Relaxed point defects in TeO2F2 (P21/c)

Each is one defect in a periodic cell, named by the atoms that it adds and removes. Nearby atoms may have rearranged, and its site needn't be the most stable one. Unless it was free, the lattice is the bulk crystal's, which may come from another functional.

Te in place of one F atom (F23O24Te13, charge +1, atomic moments summing to 1.6 μB), loosely relaxed in r2SCAN+rVV10:
60
Lattice="0 9.5806 0 9.0225 0 4.1491 -0.9295 4.7903 -8.9856" pbc="T T T"
F 0.474 10.256 -8.066
Te 1.185 5.576 -7.911
Te 3.675 11.944 -6.865
Te 3.853 7.295 -6.782
F 5.234 6.517 -5.871
F 5.115 11.269 -5.939
O 2.395 11.09 -5.769
O 3.692 13.514 -5.772
F 1.044 4.257 -5.651
O 2.544 6.353 -5.73
F 1.061 8.806 -5.644
O 3.797 8.778 -5.633
Te 7.839 4.822 -4.952
Te 2.506 4.804 -4.555
Te 2.385 9.575 -4.599
O 6.587 5.696 -3.755
O 8.055 8.013 -3.745
O 6.809 10.436 -3.698
O 8.032 12.893 -3.704
F 3.931 5.508 -3.624
F 3.725 10.335 -3.563
O 1.012 10.405 -3.619
O 2.443 3.263 -3.511
O 1.18 5.671 -3.516
O 2.44 8.056 -3.457
F -0.292 3.184 -3.381
F 5.327 7.996 -3.377
F 5.366 12.617 -3.387
F -0.275 7.82 -3.334
Te 6.784 7.185 -2.59
Te 6.875 11.958 -2.544
Te 1.047 2.39 -2.404
Te 1.156 7.182 -2.347
F 8.304 6.373 -1.822
F 8.355 11.298 -1.653
O 6.949 3.912 -1.392
O 5.614 6.327 -1.37
F 2.598 6.514 -1.393
O 6.988 8.652 -1.374
O 5.683 11.07 -1.349
O 1.178 3.91 -1.156
O -0.097 6.309 -1.21
O 1.09 8.71 -1.231
F 4.286 4.05 -1.041
F 4.251 8.935 -0.999
F 2.569 1.462 -0.666
Te 5.766 4.808 -0.228
Te 5.807 9.559 -0.204
F 7.23 5.552 0.616
F 7.262 10.25 0.684
O 4.645 0.953 1.02
O 5.951 3.319 0.992
O 4.548 5.642 0.964
O 5.821 8.056 0.963
F 3.135 7.807 1.167
F 3.285 3.142 1.256
O 8.683 1.517 2.806
F 7.515 4.122 3.21
F 7.365 8.802 3.187
Te 8.978 4.808 4.116

Te in place of one F atom (F23O24Te13, charge +3), loosely relaxed in r2SCAN+rVV10:
60
Lattice="0 9.5806 0 9.0225 0 4.1491 -0.9295 4.7903 -8.9856" pbc="T T T"
F 0.517 10.235 -8.122
Te 1.127 5.275 -7.302
Te 3.689 11.931 -6.857
F -0.244 6.206 -6.279
F 5.066 6.509 -5.896
F 5.114 11.237 -5.944
O 2.409 6.168 -5.763
O 3.596 8.751 -5.802
O 2.351 11.142 -5.781
O 3.69 13.491 -5.686
F 1.014 4.099 -5.606
F 0.93 8.921 -5.617
Te 2.322 9.605 -4.618
Te 2.599 4.711 -4.369
O 6.558 5.746 -3.76
O 8.043 8.012 -3.779
F 3.769 10.273 -3.691
O 6.871 10.486 -3.705
F 4.005 5.522 -3.552
O 2.396 8.026 -3.56
O 8.166 13.014 -3.576
O 1.222 5.593 -3.471
F 5.217 8.083 -3.458
O 1.055 10.474 -3.523
O 2.51 3.148 -3.358
F -0.191 3.238 -3.417
F -0.267 7.749 -3.382
F 5.469 12.668 -3.402
Te 6.664 7.276 -2.706
Te 6.943 11.986 -2.518
Te 1.04 2.388 -2.339
Te 1.165 7.206 -2.349
F 8.384 11.29 -1.591
O 6.96 3.943 -1.355
O 5.682 6.397 -1.355
F 2.625 6.541 -1.424
O 6.995 8.649 -1.419
O 5.689 11.074 -1.378
F 2.336 1.585 -1.237
O 1.193 3.884 -1.171
O -0.083 6.317 -1.23
O 1.124 8.722 -1.249
F 4.242 4.125 -1.098
F 4.246 8.9 -1.05
Te 5.726 4.831 -0.253
Te 5.773 9.561 -0.239
F 7.158 5.53 0.671
F 7.203 10.249 0.684
O 5.777 3.285 0.909
O 4.464 5.7 0.9
O 4.515 0.885 0.976
O 5.802 8.088 0.996
F 3.097 7.982 1.231
F 2.894 2.731 1.267
Te 4.639 2.449 2.107
O 8.639 1.582 2.727
F 7.52 4.137 3.208
F 7.44 8.849 3.257
Te 8.865 0.127 4.014
Te 8.992 4.83 4.089

Te in place of one F atom (F23O24Te13, charge +5), loosely relaxed in r2SCAN+rVV10:
60
Lattice="0 9.5806 0 9.0225 0 4.1491 -0.9295 4.7903 -8.9856" pbc="T T T"
F 0.528 10.284 -8.11
Te 1.577 5.256 -7.455
Te 3.734 11.859 -6.816
F -0.623 6.312 -6.094
F 5.05 6.487 -5.965
O 2.376 6.179 -5.882
F 5.154 11.202 -5.896
O 2.338 11.151 -5.765
O 3.609 13.515 -5.766
F 1.025 4.222 -5.721
O 3.668 8.779 -5.668
F 0.97 8.898 -5.551
Te 2.324 9.623 -4.541
Te 2.539 4.689 -4.371
O 6.651 5.641 -3.814
F 3.97 5.554 -3.659
O 8.162 8.035 -3.73
O 6.851 10.478 -3.707
O 8.09 12.975 -3.749
F 3.768 10.318 -3.64
O 1.192 5.624 -3.496
F 5.43 7.982 -3.457
O 2.5 3.137 -3.377
O 2.42 8.064 -3.442
O 1.038 10.472 -3.448
F 5.44 12.665 -3.449
F -0.232 3.141 -3.26
F -0.26 7.823 -3.287
Te 6.874 7.186 -2.647
Te 6.884 11.96 -2.528
Te 1.103 2.371 -2.254
Te 1.17 7.19 -2.313
F 8.396 11.348 -1.676
O 5.65 6.347 -1.467
O 6.96 3.912 -1.398
F 2.622 6.577 -1.362
O 7.052 8.613 -1.361
O 5.637 11.048 -1.383
F 2.467 1.598 -1.229
O 1.246 3.899 -1.155
O -0.076 6.321 -1.2
O 1.058 8.792 -1.172
F 4.237 4.122 -1.109
F 4.206 8.872 -1.082
Te 5.73 4.85 -0.314
Te 5.768 9.489 -0.323
Te -0.002 4.809 -0.018
F 7.144 5.552 0.63
F 7.043 10.286 0.734
O 5.829 3.301 0.881
O 4.456 5.672 0.916
O 4.38 0.895 0.958
O 5.724 8.052 0.959
F 3.024 2.937 1.244
F 3.017 8.163 1.181
Te 4.679 2.602 2.119
O 8.811 1.537 3.032
F 7.178 8.752 2.983
F 7.576 4.111 3.22
Te 8.558 9.462 3.9

Te in place of one F atom (F23O24Te13, charge -3), loosely relaxed in r2SCAN+rVV10:
60
Lattice="0 9.5806 0 9.0225 0 4.1491 -0.9295 4.7903 -8.9856" pbc="T T T"
F 0.447 10.372 -8.11
Te 1.321 5.622 -7.62
Te 3.729 11.967 -6.831
Te 3.855 7.519 -6.724
F -0.24 5.469 -6.378
F 5.395 6.68 -5.923
F 5.226 11.362 -5.926
O 2.096 6.007 -5.777
O 3.687 13.487 -5.695
O 2.518 11.163 -5.614
F 1.158 8.94 -5.542
F 1.019 3.631 -5.354
O 3.989 9.024 -5.424
Te 8.033 9.592 -4.86
Te 7.914 4.879 -4.844
Te 2.353 4.647 -4.524
Te 2.516 9.647 -4.471
O 6.483 5.647 -3.843
O 8.089 8.082 -3.791
O 7.961 12.779 -3.758
F 3.784 5.521 -3.735
O 6.737 10.419 -3.723
O 2.458 8.003 -3.51
O 1.126 10.497 -3.502
F 5.296 12.631 -3.488
O 1.116 5.592 -3.424
F -0.242 7.788 -3.39
F -0.236 3.216 -3.338
O 2.519 3.234 -3.279
F 5.443 7.94 -3.326
F 3.765 10.383 -3.312
Te 6.784 11.955 -2.588
Te 6.866 7.068 -2.479
Te 1.083 2.421 -2.301
Te 1.168 7.163 -2.331
F 8.241 11.279 -1.635
O 6.846 3.937 -1.488
O 5.333 6.257 -1.402
F 2.614 6.418 -1.419
O 5.567 11.164 -1.39
F 2.471 1.659 -1.278
O 1.164 8.661 -1.261
O 6.898 8.795 -1.309
O 1.209 3.951 -1.192
O -0.108 6.297 -1.209
F 4.215 3.965 -1.05
F 4.186 8.877 -1.075
Te 5.678 4.821 -0.281
Te 5.69 9.623 -0.221
F 7.229 5.661 0.365
F 7.106 10.385 0.732
O 4.514 0.946 0.899
O 6.013 3.432 0.96
O 5.785 8.09 0.97
O 4.655 5.637 1.095
F 3.32 3.647 1.22
F 3.128 7.629 1.2
O 8.763 1.593 2.773
F 7.536 4.174 3.105
F 7.54 8.869 3.089

Te in place of one F atom (F23O24Te13, charge +2, atomic moments summing to 0.9 μB), loosely relaxed in r2SCAN+rVV10:
60
Lattice="0 9.5806 0 9.0225 0 4.1491 -0.9295 4.7903 -8.9856" pbc="T T T"
F 0.47 10.228 -8.102
Te 1.168 5.341 -7.244
F -0.3 6.281 -6.282
F 5.151 11.195 -5.983
F 0.791 4.107 -5.867
O 2.339 6.267 -5.905
F 5.017 6.521 -5.893
O 3.63 8.765 -5.785
O 2.391 11.16 -5.743
O 3.77 13.478 -5.716
F 0.954 8.942 -5.622
Te 2.355 9.598 -4.609
Te 2.629 4.61 -4.221
O 6.508 5.741 -3.755
O 8.023 8.004 -3.8
F 3.801 10.256 -3.668
O 6.805 10.421 -3.698
O 8.051 12.896 -3.672
O 2.395 8.02 -3.557
F -0.053 3.227 -3.472
O 1.102 10.453 -3.491
F 4.027 5.498 -3.444
O 1.194 5.624 -3.41
F -0.281 7.796 -3.351
F 5.216 8.063 -3.441
F 5.384 12.624 -3.416
O 2.635 3.07 -3.125
Te 6.674 7.259 -2.701
Te 6.884 11.957 -2.554
Te 1.062 2.343 -2.28
Te 1.154 7.212 -2.331
F 8.33 11.278 -1.618
O 6.922 3.934 -1.407
F 2.615 6.556 -1.387
O 7.001 8.65 -1.432
O 5.66 11.068 -1.381
O 5.695 6.393 -1.344
O 1.162 3.886 -1.159
O -0.106 6.332 -1.195
O 1.124 8.722 -1.243
F 2.291 1.533 -1.1
F 4.25 4.137 -1.073
F 4.259 8.883 -1.058
Te 5.749 4.83 -0.249
Te 5.776 9.555 -0.242
F 7.215 5.526 0.627
F 7.221 10.25 0.656
O 5.851 3.312 0.928
O 4.498 5.706 0.915
O 4.547 0.906 0.951
O 5.831 8.068 0.952
F 3.056 2.977 1.122
F 3.137 8.01 1.232
Te 4.633 2.496 2.067
Te 4.65 7.16 2.133
O 8.611 1.574 2.713
F 7.502 4.128 3.175
F 7.416 8.872 3.217
Te 8.843 0.097 4.037
Te 8.955 4.827 4.087

Te in place of one F atom (F23O24Te13, charge +4, atomic moments summing to 0.9 μB), loosely relaxed in r2SCAN+rVV10:
60
Lattice="0 9.5806 0 9.0225 0 4.1491 -0.9295 4.7903 -8.9856" pbc="T T T"
F 0.51 10.284 -8.087
Te 1.558 5.153 -7.435
O 2.298 6.273 -6.009
F 4.961 6.474 -5.98
F 0.891 4.193 -5.912
F 5.175 11.181 -5.928
O 3.592 13.5 -5.876
O 3.659 8.758 -5.673
O 2.371 11.147 -5.748
F 0.966 8.908 -5.554
Te 2.342 9.614 -4.552
Te 2.595 4.672 -4.245
O 6.686 5.641 -3.776
O 8.065 12.957 -3.775
O 8.147 8.029 -3.731
O 6.839 10.461 -3.69
F 3.783 10.289 -3.627
F 4.044 5.519 -3.497
F 5.426 7.954 -3.47
F 5.443 12.664 -3.464
O 1.174 5.636 -3.389
O 2.402 8.062 -3.439
O 1.064 10.465 -3.44
F -0.155 3.151 -3.278
O 2.595 3.096 -3.215
F -0.284 7.865 -3.247
Te 6.872 7.202 -2.619
Te 6.882 11.96 -2.53
Te 1.153 7.2 -2.297
Te 1.132 2.35 -2.226
F 8.387 6.353 -1.895
F 8.398 11.348 -1.684
O 6.974 3.916 -1.41
O 5.661 6.339 -1.447
O 7.03 8.659 -1.385
O 5.641 11.079 -1.378
F 2.605 6.63 -1.308
O 1.044 8.809 -1.16
F 4.221 8.887 -1.151
F 2.429 1.544 -1.139
O 1.24 3.885 -1.122
F 4.274 4.104 -1.116
O -0.089 6.346 -1.149
Te 5.753 4.833 -0.294
Te 5.743 9.513 -0.312
F 7.183 5.545 0.621
F 7.052 10.292 0.72
O 4.387 0.891 0.893
O 5.857 3.308 0.912
O 4.473 5.658 0.916
O 5.742 8.02 0.879
F 3.095 3.115 1.088
F 3.037 8.075 1.093
Te 4.601 2.592 2.069
Te 4.681 7.076 2.149
O 8.774 1.543 3.002
F 7.151 8.785 2.998
F 7.573 4.108 3.216
Te 8.548 9.48 3.902
Te 9.012 4.807 4.137

Te in place of one O atom (F24O23Te13, charge +2), loosely relaxed in r2SCAN+rVV10:
60
Lattice="0 9.5806 0 9.0225 0 4.1491 -0.9295 4.7903 -8.9856" pbc="T T T"
F 0.58 10.214 -8.068
F 0.173 5.746 -8.035
O 3.373 13.583 -6.065
O 2.034 6.084 -5.967
F 5.074 11.368 -5.829
O 2.409 11.124 -5.73
F 5.751 6.884 -5.577
F 1.138 8.855 -5.591
O 3.859 8.877 -5.592
F 0.807 3.928 -5.47
Te 7.821 4.78 -4.942
Te 2.238 4.727 -4.588
Te 2.442 9.635 -4.542
F 3.795 5.548 -4.007
O 8.092 12.909 -3.758
O 6.709 5.661 -3.689
O 8.056 8.066 -3.729
O 6.863 10.486 -3.722
F 3.816 10.365 -3.554
O 1.108 10.489 -3.504
O 2.493 3.271 -3.423
O 1.12 5.695 -3.447
F 5.366 7.984 -3.363
O 2.47 8.078 -3.445
F 5.45 12.71 -3.446
F -0.223 3.143 -3.233
F -0.217 7.932 -3.211
Te 6.834 7.229 -2.543
Te 6.9 11.985 -2.544
Te 1.175 2.39 -2.305
Te 1.218 7.236 -2.287
F 8.298 6.527 -1.661
F 8.403 11.304 -1.71
F 2.607 1.609 -1.406
O 7.063 3.954 -1.43
O 5.604 6.307 -1.418
F 2.687 6.537 -1.421
O 5.7 11.138 -1.369
O 6.955 8.716 -1.342
O -0.103 1.511 -1.218
F 4.219 8.855 -1.171
O 1.271 3.874 -1.122
O 0.017 6.366 -1.131
O 1.173 8.787 -1.109
F 4.392 4 -1.029
Te 5.865 4.819 -0.267
Te 5.719 9.573 -0.199
Te 0.031 4.826 -0.002
F 7.275 5.645 0.592
F 3.192 2.427 0.848
F 7.198 10.27 0.775
O 5.809 7.915 0.922
O 6.153 3.379 0.973
O 4.595 5.482 1
F 3.095 7.578 1.038
Te 3.13 0.535 1.232
Te 4.609 7.043 2.05
Te 5.244 2.586 2.388
F 7.625 4.277 3.117
F 7.324 8.896 3.12

Te in place of one O atom (F24O23Te13, charge +4), loosely relaxed in r2SCAN+rVV10:
60
Lattice="0 9.5806 0 9.0225 0 4.1491 -0.9295 4.7903 -8.9856" pbc="T T T"
Te -0.917 9.602 -8.934
F 0.572 10.279 -8.088
F 0.275 5.645 -7.989
Te 3.645 7.449 -6.716
F 5.03 6.349 -6.173
O 2.412 6.222 -5.994
F -0.582 11.399 -5.897
O 3.673 13.501 -5.885
O 2.443 11.153 -5.709
F 5.201 11.17 -5.731
F 1.01 4.102 -5.649
O 3.818 8.801 -5.492
F 1.121 8.896 -5.531
Te 7.766 4.906 -4.831
Te 2.441 4.741 -4.675
Te 2.414 9.689 -4.48
F 3.846 5.536 -3.793
O 6.597 5.793 -3.714
O 6.856 10.519 -3.727
O 8.055 12.977 -3.748
O 1.145 5.67 -3.623
O 8.136 8.081 -3.63
F 3.819 10.365 -3.506
O 2.445 3.272 -3.447
O 2.455 8.111 -3.379
O 1.124 10.502 -3.379
F 5.426 12.721 -3.433
F -0.31 3.196 -3.287
F 5.442 8.066 -3.303
F -0.172 7.997 -3.112
Te 6.87 7.263 -2.461
Te 6.887 12.015 -2.541
Te 1.234 7.067 -2.387
Te 1.089 2.51 -2.338
F 8.297 6.431 -1.643
O 6.983 3.95 -1.37
F 2.68 6.477 -1.41
O 5.785 11.08 -1.355
F 2.594 1.662 -1.307
O 5.617 6.365 -1.337
F 3.978 8.737 -1.339
O 0.006 6.351 -1.17
O 7.103 8.711 -1.248
O 1.276 3.934 -1.128
F 4.256 4.112 -1.109
O 1.339 8.839 -0.931
Te 5.736 4.802 -0.255
Te 2.913 9.508 -0.001
Te 6.116 9.687 0
F 7.162 5.415 0.744
F 7.675 10.314 0.729
O 5.765 3.175 0.926
F 3.075 7.802 1.01
O 5.924 7.837 0.989
F 3.159 2.977 1.11
O 4.515 5.531 1.06
Te 4.797 7.035 2.198
O 8.897 1.59 2.989
F 7.465 8.886 3.082
F 7.634 4.108 3.223

Te in place of one O atom (F24O23Te13, charge +6), loosely relaxed in r2SCAN+rVV10:
60
Lattice="0 9.5806 0 9.0225 0 4.1491 -0.9295 4.7903 -8.9856" pbc="T T T"
F 0.28 5.633 -8.024
F 0.538 10.212 -8.048
Te 3.645 11.905 -6.81
Te 3.678 7.468 -6.684
F 5.055 6.383 -6.142
O 2.435 6.221 -5.995
F 5.14 11.279 -5.978
O 3.678 13.483 -5.783
F 0.99 4.135 -5.663
O 2.308 11.13 -5.733
F 1.111 8.792 -5.488
O 3.782 8.874 -5.516
Te 7.727 4.792 -4.94
Te 8.081 9.599 -4.802
Te 2.399 4.763 -4.656
Te 2.363 9.687 -4.47
O 6.532 5.664 -3.829
O 8.133 7.978 -3.775
F 3.794 5.525 -3.735
O 6.825 10.467 -3.652
O 8.019 12.938 -3.75
O 1.101 5.705 -3.629
O 2.349 3.253 -3.475
F 3.758 10.431 -3.535
O 1.017 10.49 -3.406
F 5.487 8.056 -3.293
O 2.514 8.167 -3.283
F 5.312 12.579 -3.3
F -0.116 8.044 -3.037
Te 6.912 7.101 -2.626
Te 6.869 11.995 -2.523
Te 0.955 2.523 -2.413
Te 1.286 7.057 -2.363
F 8.306 6.239 -1.794
F 8.342 11.312 -1.646
O 5.667 6.391 -1.376
F 2.726 6.498 -1.368
O 7.398 8.551 -1.391
F 2.571 1.632 -1.322
O 6.937 3.894 -1.348
O 1.21 3.926 -1.193
O 5.678 10.967 -1.202
F 4.245 4.14 -1.084
O 0.04 6.386 -1.125
F 4.328 8.842 -1.115
O 1.398 8.856 -0.89
Te 6.234 9.414 -0.319
Te 5.72 4.843 -0.246
Te 2.85 9.756 0.033
F 7.141 5.552 0.682
F 8.557 3.19 0.825
F 7.362 10.303 0.795
O 4.447 5.722 0.928
F 3.264 2.776 0.992
O 5.791 3.313 1.004
O 5.751 8.232 0.998
F 3.041 7.914 1.115
O 8.832 1.533 2.95
F 7.417 8.751 3.027
F 7.573 4.191 3.212

Te in place of one O atom (F24O23Te13, charge -2, atomic moments summing to 1.5 μB), loosely relaxed in r2SCAN+rVV10:
60
Lattice="0 9.5806 0 9.0225 0 4.1491 -0.9295 4.7903 -8.9856" pbc="T T T"
F 0.41 10.265 -8.131
F 0.875 6.614 -7.87
Te 3.823 11.866 -6.786
F 5.056 6.432 -6.067
O 3.634 13.513 -5.817
O 2.513 11.057 -5.676
F 5.169 11.234 -5.693
F 0.982 4.075 -5.601
O 2.315 6.337 -5.637
O 3.781 8.646 -5.607
F 1.006 8.911 -5.482
Te 7.977 4.9 -4.812
Te 2.404 4.809 -4.617
Te 2.485 9.522 -4.548
O 6.546 5.782 -3.728
O 7.954 8.083 -3.732
O 6.759 10.422 -3.73
O 8.035 12.785 -3.746
F 3.858 5.416 -3.644
F -0.248 3.162 -3.479
O 2.425 3.267 -3.501
F 3.877 10.215 -3.538
O 1.228 10.448 -3.472
O 1.128 5.575 -3.43
F -0.241 7.774 -3.367
O 2.462 7.988 -3.441
F 5.375 12.667 -3.422
F 5.265 8.002 -3.292
Te 6.874 11.954 -2.567
Te 6.753 7.213 -2.533
Te 1.086 2.448 -2.418
Te 1.158 7.125 -2.338
F 8.268 6.451 -1.761
F 8.384 11.264 -1.706
F 2.613 1.865 -1.474
O 7.018 3.961 -1.48
F 2.591 6.399 -1.392
O 5.758 11.095 -1.366
O 5.627 6.326 -1.288
O 1.144 8.617 -1.254
O 6.983 8.661 -1.327
O 1.148 3.932 -1.204
F 4.353 4.104 -1.053
F 4.262 8.743 -0.934
Te 5.878 4.772 -0.215
Te 6.011 9.614 0.005
Te 2.866 9.883 0.525
F 7.381 5.512 0.587
F 7.727 10.139 0.582
O 5.997 3.303 0.934
O 4.761 5.572 1.085
O 6.011 7.888 1.116
F 3.216 7.51 1.176
F 3.189 3.75 1.316
Te 4.507 2.504 2.007
O 8.843 1.616 2.775
O 8.873 6.275 2.918
F 7.477 4.083 3.146
F 7.496 8.957 3.222
Te 8.907 4.787 4.09

Te in place of one O atom (F24O23Te13, charge +3, atomic moments summing to 0.8 μB), loosely relaxed in r2SCAN+rVV10:
60
Lattice="0 9.5806 0 9.0225 0 4.1491 -0.9295 4.7903 -8.9856" pbc="T T T"
Te -0.91 9.596 -8.941
F 0.58 10.263 -8.088
F 0.276 5.637 -7.973
Te 3.66 7.281 -6.845
F 5.138 6.451 -5.976
O 2.305 6.215 -5.854
F -0.577 11.41 -5.893
O 3.656 13.504 -5.884
O 2.438 11.135 -5.73
F 5.202 11.155 -5.747
F 0.98 4.002 -5.577
O 3.698 8.712 -5.633
F 0.978 8.931 -5.484
Te 7.772 4.905 -4.839
Te 2.409 4.743 -4.665
Te 2.413 9.616 -4.559
O 8.052 12.967 -3.771
F 3.819 5.481 -3.732
O 6.609 5.789 -3.719
O 6.878 10.513 -3.707
O 8.13 8.074 -3.643
F 3.829 10.284 -3.586
O 1.11 5.601 -3.534
F 5.422 12.69 -3.451
O 2.465 3.253 -3.447
O 2.448 8.068 -3.398
O 1.173 10.469 -3.385
F -0.309 3.156 -3.292
F 5.443 8.073 -3.318
F -0.174 7.989 -3.089
Te 6.865 7.266 -2.471
Te 6.893 12.028 -2.538
Te 1.112 2.483 -2.364
Te 1.238 7.05 -2.381
F 8.306 6.451 -1.658
O 6.994 4.001 -1.437
O 5.619 6.377 -1.35
F 2.681 6.49 -1.379
F 2.626 1.671 -1.318
O 7.093 8.721 -1.26
F 3.97 8.756 -1.343
O 5.8 11.108 -1.332
O -0.097 1.584 -1.162
O 1.264 3.917 -1.146
F 4.292 4.121 -1.102
O 0.016 6.367 -1.137
O 1.347 8.859 -0.928
Te 5.773 4.817 -0.243
Te 2.918 9.543 0.001
Te 6.115 9.684 0.008
F 7.219 5.531 0.669
F 7.68 10.299 0.739
O 5.879 3.322 0.948
O 4.517 5.613 1.004
F 3.058 7.846 1.015
O 5.941 7.876 1.016
F 3.072 3.075 1.137
Te 4.793 7.045 2.202
F 7.469 8.884 3.077
F 7.63 4.133 3.217

Te in place of one O atom (F24O23Te13, charge +5, atomic moments summing to 0.8 μB), loosely relaxed in r2SCAN+rVV10:
60
Lattice="0 9.5806 0 9.0225 0 4.1491 -0.9295 4.7903 -8.9856" pbc="T T T"
Te -0.917 9.601 -8.934
F 0.554 10.271 -8.056
F 0.286 5.616 -7.993
Te 3.774 11.851 -6.777
Te 3.631 7.469 -6.71
O 2.398 6.232 -5.994
O 3.667 13.515 -5.886
F 5.193 11.232 -5.817
O 2.4 11.143 -5.693
F 1.007 4.103 -5.649
O 3.825 8.822 -5.488
F 1.129 8.864 -5.496
Te 7.767 4.876 -4.864
Te 2.424 4.758 -4.671
Te 2.415 9.678 -4.453
F 3.841 5.544 -3.803
O 6.579 5.752 -3.755
O 8.036 12.959 -3.753
O 8.152 8.043 -3.676
O 6.841 10.498 -3.697
O 1.131 5.679 -3.617
O 2.441 3.278 -3.452
F 3.824 10.382 -3.509
O 1.12 10.501 -3.365
F 5.373 12.658 -3.368
F -0.326 3.2 -3.284
O 2.491 8.117 -3.334
F 5.475 8.076 -3.279
F -0.139 8.013 -3.077
Te 6.903 7.202 -2.519
Te 6.885 12.005 -2.538
Te 1.26 7.056 -2.367
Te 1.082 2.521 -2.346
F 8.311 6.35 -1.696
F 8.399 11.359 -1.701
O 6.967 3.92 -1.359
O 5.644 6.377 -1.35
F 2.702 6.473 -1.385
F 2.601 1.663 -1.297
O 7.261 8.657 -1.295
F 4.059 8.781 -1.272
O 5.738 11.029 -1.304
O 1.275 3.944 -1.137
F 4.244 4.138 -1.105
O 0.018 6.364 -1.148
O 1.371 8.84 -0.91
Te 5.728 4.816 -0.257
Te 6.242 9.599 -0.102
Te 2.914 9.571 0.01
F 7.143 5.475 0.726
F 7.667 10.334 0.764
O 5.751 3.224 0.938
O 5.86 7.931 0.944
O 4.495 5.607 1.023
F 3.057 7.833 1.042
F 3.153 2.991 1.109
F 5.932 1.522 2.725
O 8.899 1.581 2.988
F 7.46 8.853 3.063
F 7.622 4.135 3.225

F in place of one O atom (F65O63Te32, charge +1), loosely relaxed in r2SCAN+rVV10:
160
Lattice="9.0225 -9.5806 4.1491 -9.0225 -9.5806 -4.1491 -4.2469 0 -13.3638" pbc="T T T"
F -11.812 -8.895 -16.615
Te -8.779 -11.986 -15.433
Te -8.763 -7.072 -15.344
F -7.323 -7.927 -14.584
F -7.303 -12.643 -14.542
O -8.72 -10.443 -14.306
O -9.991 -8.072 -14.346
O -8.652 -5.61 -14.216
F -11.398 -10.252 -14.065
Te -4.24 -9.584 -13.359
Te -4.245 -4.795 -13.361
Te -9.951 -9.594 -13.127
F -2.789 -13.69 -12.458
F -2.783 -8.892 -12.452
F -2.787 -4.099 -12.455
F -8.488 -8.876 -12.259
O -4.201 -15.885 -12.2
O -5.492 -13.488 -12.227
O -4.195 -11.096 -12.195
O -5.488 -8.697 -12.227
O -4.195 -6.306 -12.195
O -5.491 -3.912 -12.225
O -4.2 -1.514 -12.201
F -6.897 -11.284 -11.969
O -9.897 -11.101 -11.976
F -6.896 -6.5 -11.97
Te -5.441 -11.978 -11.06
Te -5.437 -7.188 -11.057
Te -5.44 -2.398 -11.059
F 1.716 -12.672 -10.379
F 1.715 -7.875 -10.382
F -3.981 -17.456 -10.158
F -3.984 -12.67 -10.15
F -3.98 -3.087 -10.153
O -0.98 -12.856 -10.142
O 0.315 -10.461 -10.126
O -0.981 -8.066 -10.144
F -3.981 -7.881 -10.147
O 0.306 -5.668 -10.126
O -0.993 -3.271 -10.146
O -5.392 -15.256 -9.895
F -2.334 -15.075 -9.917
O -6.687 -12.861 -9.924
O -5.393 -10.467 -9.892
F -2.39 -10.276 -9.885
O -6.684 -8.071 -9.924
O -5.39 -5.678 -9.891
F -2.391 -5.486 -9.878
F -8.097 -10.274 -9.67
Te -0.939 -14.339 -8.957
Te -0.931 -9.584 -8.991
Te -0.932 -4.795 -8.982
Te -6.641 -9.584 -8.758
Te -6.634 -4.794 -8.755
F 0.515 -8.898 -8.068
O 3.53 -8.701 -8.078
F 0.522 -4.097 -8.083
F 0.508 -13.65 -8.043
O -2.165 -18.265 -7.873
O -2.223 -13.504 -7.857
O -0.879 -15.875 -7.835
F -5.18 -13.677 -7.849
F 2.124 -11.288 -7.817
O -0.88 -11.117 -7.838
F -5.184 -8.896 -7.844
O -2.174 -8.715 -7.827
F 2.121 -6.497 -7.819
O -0.883 -6.307 -7.809
F -5.175 -4.108 -7.845
O -2.173 -3.917 -7.838
F -3.57 -16.071 -7.601
F -3.567 -11.265 -7.552
O -6.592 -11.094 -7.59
O -7.885 -8.701 -7.622
F -3.597 -6.522 -7.557
O -6.59 -6.307 -7.589
F -3.571 -1.706 -7.596
Te 3.579 -7.188 -6.913
Te -2.123 -16.762 -6.684
Te -2.105 -12.006 -6.703
Te -2.119 -7.195 -6.682
Te -2.124 -2.399 -6.68
F -0.662 -17.456 -5.795
O 2.341 -12.862 -5.771
F -0.658 -12.705 -5.798
O 2.339 -8.071 -5.773
F -0.685 -7.895 -5.753
F -0.675 -3.097 -5.772
O 3.634 -10.466 -5.744
O -2.072 -15.244 -5.526
F 0.932 -15.066 -5.515
O -3.347 -12.834 -5.531
F -6.374 -12.663 -5.547
O -1.976 -10.493 -5.53
F 0.934 -10.278 -5.514
O -3.375 -8.111 -5.52
F -6.381 -7.881 -5.543
O -2.094 -5.708 -5.489
F 0.927 -5.486 -5.514
O -3.372 -3.284 -5.543
O -2.075 -0.884 -5.525
F -4.767 -15.046 -5.291
O -7.788 -10.468 -5.291
F -4.777 -10.264 -5.258
F -4.787 -5.5 -5.275
Te 2.392 -9.583 -4.606
Te 2.386 -4.793 -4.608
Te -3.233 -9.662 -4.458
Te -3.311 -14.37 -4.378
Te -3.337 -4.788 -4.385
F 3.849 -8.889 -3.699
F -1.862 -13.667 -3.474
O 1.145 -13.488 -3.47
O 1.146 -8.7 -3.47
F -1.878 -4.141 -3.457
O 1.14 -3.913 -3.471
O 2.44 -11.096 -3.439
F -1.921 -8.872 -3.441
O 2.438 -6.304 -3.441
O -4.559 -13.469 -3.251
F -4.552 -8.688 -3.266
F -0.272 -16.075 -3.217
O -3.27 -15.877 -3.213
F -0.262 -11.284 -3.21
O -3.273 -11.052 -3.2
F -0.266 -6.504 -3.207
O -3.3 -6.349 -3.212
F -0.273 -1.715 -3.215
F -5.956 -11.262 -2.997
F -5.95 -6.529 -2.999
Te 1.183 -16.77 -2.308
Te 1.198 -11.977 -2.301
Te 1.199 -7.188 -2.301
Te 1.186 -2.401 -2.307
F 2.654 -12.672 -1.394
O 5.661 -8.069 -1.405
F 2.656 -7.878 -1.394
O -0.058 -17.652 -1.169
O -0.049 -12.858 -1.166
O -0.047 -8.074 -1.166
O -0.054 -3.285 -1.166
O 1.237 -15.26 -1.139
O 1.247 -10.466 -1.136
F 4.252 -10.275 -1.138
O 1.244 -5.675 -1.136
F -1.464 -15.059 -0.911
F -1.455 -10.27 -0.905
F -1.457 -5.493 -0.904
Te 5.705 -9.581 -0.232
Te -0.005 -14.373 -0.003
F 7.161 -8.892 0.67
O 4.459 -13.515 0.932
O 5.752 -11.104 0.928
O 4.464 -8.699 0.908
F 3.055 -11.298 1.17
F 3.056 -6.49 1.169
Te 4.515 -11.972 2.077
Te 4.509 -7.186 2.073
F 7.555 -10.277 3.238
Te 9.013 -9.584 4.144
